Relaxed point defects in ZrZnCu2 (Fm-3m)

Each is one defect in a periodic cell, named by the atoms that it adds and removes. Nearby atoms may have rearranged, and its site needn't be the most stable one. Unless it was free, the lattice is the bulk crystal's, which may come from another functional.

One interstitial H atom (Cu16HZn8Zr8), relaxed in r2SCAN with the lattice free:
33
Lattice="6.1968 -0.0273 -6.163 -6.1968 -6.163 -0.0274 0 6.1356 -6.1356" pbc="T T T"
Cu 1.521 1.502 -10.794
Cu 4.626 4.566 -10.763
Zn -0.007 -0.023 -9.269
Zr 3.089 -0.041 -9.252
Zn 3.089 2.985 -9.311
Zr 3.089 6.101 -9.203
Cu -1.383 -1.566 -7.726
Cu 1.51 -1.566 -7.726
Cu -1.571 1.498 -7.696
Cu 1.551 1.533 -7.73
Cu 4.626 1.533 -7.73
Cu 1.363 4.597 -7.699
H 3.089 4.597 -7.699
Zn -0.007 -3.108 -6.184
Zr 3.089 -3.091 -6.201
Zr 0.029 0.007 -6.153
Zn 3.089 -0.025 -6.186
Zr 6.148 0.008 -6.153
Zn -0.012 3.055 -6.157
Zr 3.089 3.093 -6.195
Zn -3.108 0.046 -6.114
Cu -1.623 -4.634 -4.659
Cu -4.646 -1.535 -4.663
Cu -1.571 -1.535 -4.663
Cu 1.551 -1.57 -4.627
Cu -1.541 1.529 -4.631
Cu 1.603 1.529 -4.631
Zn -3.108 -3.08 -3.104
Zr -0.048 -3.112 -3.137
Zn -0.012 0.004 -3.106
Zr 0.029 3.051 -3.11
Cu -4.646 -4.638 -1.56
Cu -1.53 -1.539 -1.564
